Relaxed surfaces of Mg2AsN3 (Cmc21)

Miller indices refer to the conventional cell with roughly a = 10.0 Å, b = 5.8 Å, c = 5.1 Å. A slab's termination, or an adsorbate's site, needn't be the most stable one. Unless it was free, the lattice is the bulk crystal's, which may come from another functional.

A (100) slab (6 As, 12 Mg and 18 N atoms), relaxed in r2SCAN:
36
Lattice="5.0362 0 0 0 5.7458 0 0 0 27.5486" pbc="T T F"
Mg 2.552 0.891 7.294
N 4.581 1.067 7.296
N 2.063 4.679 7.296
Mg 0.034 4.854 7.294
As 5.01 1.902 8.776
N 1.824 2.118 8.799
N 4.343 3.628 8.799
As 2.492 3.844 8.776
N 4.582 1.087 10.285
N 2.064 4.659 10.285
Mg 2.492 0.94 10.466
Mg 5.011 4.806 10.466
Mg 5.012 1.936 12.12
Mg 2.494 3.809 12.12
N 2.06 1.791 12.292
N 4.578 3.954 12.292
N 4.345 0.761 13.774
As 2.498 0.957 13.774
As 5.016 4.789 13.774
N 1.827 4.984 13.774
N 2.06 1.791 15.256
N 4.578 3.954 15.256
Mg 5.012 1.936 15.428
Mg 2.494 3.809 15.428
Mg 2.492 0.94 17.083
Mg 5.011 4.806 17.083
N 4.582 1.087 17.264
N 2.064 4.659 17.264
N 1.824 2.118 18.75
N 4.343 3.628 18.75
As 5.01 1.902 18.773
As 2.492 3.844 18.773
Mg 2.552 0.891 20.255
N 4.581 1.067 20.253
N 2.063 4.679 20.253
Mg 0.034 4.854 20.255

A (010) slab (8 As, 16 Mg and 24 N atoms), relaxed in r2SCAN:
48
Lattice="5.0362 0 0 0 9.9293 0 0 0 24.2896" pbc="T T F"
N 1.851 0 7.23
Mg 0.043 3.295 7.499
N 2.053 3.47 7.492
N 2.053 6.459 7.492
Mg 0.043 6.634 7.499
As 0.232 0 7.705
N 4.547 1.49 8.225
N 4.547 8.439 8.225
Mg 2.511 1.655 8.259
As 2.465 4.965 8.275
Mg 2.511 8.274 8.259
N 4.338 4.965 8.502
N 1.817 4.965 10.052
As 5.021 4.965 10.242
N 2.045 1.488 10.338
Mg 4.999 1.666 10.276
Mg 4.999 8.263 10.276
N 2.045 8.442 10.338
N 4.558 3.488 11.072
N 4.558 6.441 11.072
As 2.474 0 11.167
Mg 2.478 3.324 11.19
Mg 2.478 6.606 11.19
N 4.324 0 11.393
N 1.805 0 12.897
As 4.992 0 13.123
Mg 4.996 3.324 13.1
Mg 4.996 6.606 13.1
N 2.04 3.488 13.218
N 2.04 6.441 13.218
N 4.563 1.488 13.951
Mg 2.481 1.666 14.014
As 2.503 4.965 14.048
Mg 2.481 8.263 14.014
N 4.563 8.442 13.951
N 4.335 4.965 14.238
N 1.819 4.965 15.787
Mg 5.029 1.655 16.03
As 4.983 4.965 16.015
Mg 5.029 8.274 16.03
N 2.029 1.49 16.064
N 2.029 8.439 16.064
As 2.75 0 16.585
Mg 2.562 3.295 16.79
N 4.571 3.47 16.798
N 4.571 6.459 16.798
Mg 2.562 6.634 16.79
N 4.369 0 17.059

A (001) slab (6 As, 12 Mg and 18 N atoms), relaxed in r2SCAN with the first 12 atoms held:
36
Lattice="5.736 0 0 -2.8581 4.9732 0 0 0 27.5811" pbc="T T F"
N 1.058 1.828 12.196
N 3.62 3.293 12.43
N 1.052 4.779 12.43
Mg 4.777 1.637 12.864
As 1.918 3.315 12.867
Mg -0.961 4.957 12.864
N 1.82 3.145 14.714
N 1.826 0.194 14.948
N -0.742 1.68 14.948
Mg 3.839 0.016 15.382
As 0.959 1.658 15.385
Mg -1.899 3.336 15.382
N 1.065 1.841 7.321
Mg 1.898 0.033 7.743
Mg -0.917 1.662 7.743
N 3.641 3.321 7.673
N 1.065 4.812 7.673
As 1.896 3.276 7.89
N 1.826 3.155 9.772
N 1.835 0.211 9.942
N -0.731 1.696 9.942
Mg 3.849 0.032 10.28
Mg -1.89 3.354 10.28
As 0.971 1.679 10.354
N 1.061 1.833 17.219
N 3.625 3.288 17.511
N 1.044 4.782 17.511
Mg 1.868 0.024 17.86
Mg -0.91 1.631 17.86
As 1.905 3.291 17.93
N 1.809 3.126 19.762
N 1.793 0.169 19.962
N -0.747 1.639 19.962
Mg 3.799 0.018 20.065
Mg -1.878 3.303 20.065
As 0.939 1.623 20.652

A (110) slab (6 As, 12 Mg and 18 N atoms), relaxed in r2SCAN:
36
Lattice="5.0362 0 0 0 5.736 0 0 0 27.9221" pbc="T T F"
N 1.829 3.903 7.241
N 4.566 2.059 7.308
Mg 2.557 2.024 7.381
As 0.195 3.61 7.631
N 4.541 4.664 8.844
Mg 5.021 0.905 8.943
Mg 2.497 4.763 8.981
N 2.059 1.038 9.147
As 2.487 1.895 10.626
N 2.047 3.596 10.68
Mg 4.996 3.799 10.683
N 4.336 1.778 10.797
N 1.814 1.024 12.111
As 5.003 0.935 12.296
Mg 2.481 4.751 12.335
N 4.563 4.971 12.311
N 4.568 1.814 13.753
Mg 2.483 1.876 13.951
Mg 5.001 3.821 13.971
N 2.05 3.882 14.169
N 2.045 0.725 15.612
Mg 4.999 0.946 15.587
As 2.485 4.762 15.627
N 4.332 4.673 15.811
N 1.818 3.919 17.125
Mg 2.478 1.897 17.239
N 4.565 2.1 17.242
As 5.005 3.801 17.296
N 4.577 4.659 18.775
Mg 5.015 0.934 18.941
Mg 2.503 4.792 18.979
N 2.023 1.032 19.078
As 2.713 2.086 20.291
Mg 0.039 3.672 20.541
N 2.048 3.637 20.614
N 4.347 1.794 20.681
